Relaxed crystal structures

MoIr (P-6m2), relaxed in r2SCAN:
{"group": "P-6m2", "cell": {"a": 2.763, "c": 4.458}, "sites": [["Mo", "1a", 0, 0, 0], ["Ir", "1d", "1/3", "2/3", 0.5]]}

ReIr (P-3m1), no spin, relaxed in r2SCAN:
{"group": "P-3m1", "cell": {"a": 2.749, "c": 8.809}, "sites": [["Re", "2d", "1/3", "2/3", 0.125], ["Ir", "2d", "1/3", "2/3", 0.6304]]}

ReSi (P-6m2), relaxed in r2SCAN:
{"group": "P-6m2", "cell": {"a": 3.184, "c": 3.236}, "sites": [["Re", "1a", 0, 0, 0], ["Si", "1d", "1/3", "2/3", 0.5]]}
